Relaxed structures from a DFT study of one Ir atom on free-standing monolayer 1H-WS2 with a vacancy of one W and three of its S neighbours (cut from the upper face)

They can include metastable forms and reference structures, such as a clean host or a free molecule. Learned potentials proposed many of the starting structures, and made any amorphous part.

A slab (IrS51W26, net moment 1 μB), relaxed in r2SCAN+rVV10:
78
Lattice="14.2655 8.2362 0 -14.2655 8.2362 0 0 0 17" pbc="T T F"
S 0.037 1.734 6.861
S -3.158 1.823 6.895
S -1.609 4.563 6.903
S 1.583 4.563 6.913
S 7.895 4.578 6.949
S -0.017 7.346 6.949
S 9.508 7.347 6.903
S -3.161 12.819 6.913
S -1.485 15.573 6.861
S -7.977 4.605 7.024
S -4.781 4.569 6.985
S 4.726 4.568 6.966
S -9.641 7.334 7.032
S -6.39 7.321 7
S -3.199 7.322 6.97
S 3.155 7.339 6.973
S 6.324 7.345 6.97
S -11.166 10.016 6.972
S -7.971 10.059 6.979
S -4.779 10.07 6.973
S -1.593 10.095 6.966
S 1.568 10.11 6.979
S 4.73 10.109 7
S 7.917 10.092 6.985
S 0.007 12.899 6.972
S 3.094 12.919 7.032
Ir -14.059 8.115 8.229
W -1.513 2.707 8.395
W 1.475 2.743 8.446
W 11.163 8.192 8.395
W -1.64 13.823 8.446
W -4.721 2.725 8.527
W 4.702 2.739 8.532
W -3.171 5.47 8.518
W -0.013 5.473 8.475
W 3.138 5.484 8.519
W 6.319 5.501 8.519
W 9.519 5.511 8.475
W -4.779 8.241 8.541
W -1.605 8.248 8.518
W 7.942 8.247 8.519
W 1.561 8.258 8.528
W 4.738 8.254 8.541
W -6.371 10.991 8.527
W -3.18 11.013 8.518
W -0.022 11.031 8.531
W -9.575 5.528 8.594
W -6.36 5.493 8.564
W -11.238 8.236 8.594
W -7.984 8.249 8.56
W 3.129 11.026 8.56
W 6.328 10.997 8.564
W 1.514 13.852 8.593
S -2.989 1.725 10
S -1.539 4.48 10.026
S 9.615 7.328 10.026
S 3.03 1.856 10.083
S 1.51 4.525 10.052
S -7.951 4.59 10.133
S -4.734 4.551 10.099
S 4.725 4.58 10.083
S 7.93 4.605 10.063
S -6.368 7.336 10.113
S -3.175 7.309 10.085
S -0.023 7.301 10.063
S 3.14 7.32 10.087
S 6.348 7.331 10.085
S -12.897 7.446 10.097
S -9.597 7.376 10.139
S -7.967 10.087 10.101
S -4.769 10.092 10.087
S -1.604 10.091 10.083
S 1.546 10.093 10.1
S 4.728 10.083 10.114
S 7.957 10.06 10.099
S -3.165 12.901 10.051
S -0.094 12.922 10.083
S 3.078 12.86 10.139

A slab (IrS51W26, net moment 3 μB), relaxed in r2SCAN+rVV10:
78
Lattice="14.2655 8.2362 0 -14.2655 8.2362 0 0 0 17" pbc="T T F"
S 0.057 1.723 6.86
S -3.137 1.811 6.896
S -1.589 4.552 6.903
S 1.603 4.552 6.913
S 0.004 7.335 6.949
S 9.53 7.336 6.904
S -6.35 12.801 6.95
S -3.142 12.807 6.912
S -1.463 15.561 6.862
S -7.957 4.593 7.025
S -4.761 4.557 6.987
S 4.747 4.556 6.967
S -9.621 7.322 7.033
S -6.37 7.308 7.001
S -3.178 7.311 6.97
S 3.176 7.328 6.973
S 6.345 7.333 6.971
S -11.147 10.004 6.973
S -7.951 10.047 6.98
S -4.759 10.057 6.973
S -1.573 10.084 6.966
S 1.589 10.098 6.979
S 4.751 10.097 7.001
S 7.939 10.08 6.987
S 0.029 12.887 6.971
S 3.114 12.907 7.032
Ir -14.038 8.106 8.229
W -1.491 2.697 8.396
W 1.494 2.732 8.447
W 11.184 8.181 8.397
W -1.62 13.809 8.446
W -4.7 2.714 8.528
W 4.722 2.728 8.532
W -3.151 5.458 8.519
W 0.007 5.462 8.474
W 3.158 5.472 8.519
W 6.34 5.489 8.519
W -4.759 8.229 8.541
W -1.584 8.237 8.518
W 1.582 8.246 8.527
W 4.759 8.242 8.542
W 7.963 8.235 8.52
W -6.35 10.978 8.528
W -3.16 11.001 8.518
W -0.001 11.02 8.531
W -4.726 13.735 8.475
W -9.556 5.517 8.595
W -6.34 5.481 8.565
W -11.219 8.225 8.594
W -7.964 8.237 8.561
W 3.149 11.014 8.56
W 6.348 10.985 8.566
W 1.534 13.84 8.594
S -2.967 1.714 10.001
S -1.517 4.47 10.027
S 9.636 7.316 10.027
S 3.05 1.845 10.084
S -4.713 4.54 10.1
S 1.53 4.514 10.051
S -7.931 4.579 10.134
S 4.745 4.568 10.083
S 7.951 4.593 10.064
S -6.348 7.324 10.114
S -3.154 7.297 10.085
S -0.003 7.29 10.063
S 3.16 7.308 10.087
S 6.368 7.318 10.086
S -12.878 7.436 10.098
S -9.578 7.365 10.14
S 7.977 10.048 10.101
S -7.947 10.075 10.101
S -4.749 10.08 10.087
S -1.583 10.079 10.082
S 1.566 10.081 10.1
S 4.748 10.071 10.114
S 3.098 12.848 10.14
S -3.144 12.889 10.051
S -0.073 12.91 10.083

A slab (S51W26), relaxed in r2SCAN+rVV10:
77
Lattice="14.2655 8.2362 0 -14.2655 8.2362 0 0 0 17" pbc="T T F"
S -3.184 1.858 6.874
S -1.619 4.638 6.893
S 1.615 4.611 6.928
S 9.457 7.349 6.893
S -11.108 10.041 6.949
S -3.169 12.797 6.928
S 0.033 12.865 6.949
S -7.958 4.614 7.016
S -4.786 4.593 6.987
S 4.745 4.599 6.977
S 7.905 4.593 6.963
S -9.557 7.339 6.99
S -6.363 7.335 6.994
S -3.196 7.353 6.974
S -0.008 7.359 6.963
S 3.167 7.362 6.979
S 6.317 7.357 6.974
S -7.942 10.087 6.98
S -4.776 10.078 6.979
S -1.593 10.093 6.977
S 1.576 10.1 6.98
S 4.749 10.108 6.994
S 7.912 10.114 6.987
S 3.148 12.873 6.99
S 0.049 1.633 7.313
S -1.373 15.643 7.313
W -1.58 2.81 8.372
W 11.059 8.229 8.372
W -4.725 2.748 8.524
W 1.602 2.826 8.466
W 4.732 2.768 8.536
W -3.18 5.514 8.528
W -0.008 5.499 8.497
W 3.161 5.529 8.54
W 6.33 5.522 8.531
W 9.516 5.523 8.497
W -7.947 8.261 8.547
W -1.6 8.259 8.531
W 1.575 8.266 8.538
W 7.917 8.262 8.528
W -6.354 11.005 8.538
W -3.191 10.999 8.54
W -0.014 11.02 8.536
W 3.155 11.017 8.547
W -1.629 13.701 8.466
W -9.56 5.539 8.568
W -6.355 5.513 8.565
W -11.112 8.28 8.554
W -4.773 8.257 8.551
W 4.745 8.271 8.551
W 6.331 11.013 8.565
W 1.556 13.749 8.554
S -13.12 7.595 9.408
S -2.976 1.738 10.008
S -1.568 4.536 10.037
S 9.571 7.355 10.037
S 3.073 1.874 10.095
S -7.953 4.612 10.126
S -4.739 4.57 10.101
S 1.545 4.592 10.079
S 4.747 4.601 10.098
S 7.934 4.619 10.079
S -6.36 7.347 10.122
S -3.175 7.333 10.103
S -0.016 7.321 10.079
S 6.344 7.349 10.103
S -9.575 7.397 10.123
S 3.155 7.351 10.109
S -7.947 10.102 10.101
S -4.771 10.094 10.109
S -1.595 10.09 10.098
S 1.561 10.097 10.101
S 4.74 10.1 10.122
S 7.955 10.084 10.101
S -3.187 12.868 10.079
S -0.069 12.903 10.095
S 3.089 12.859 10.123
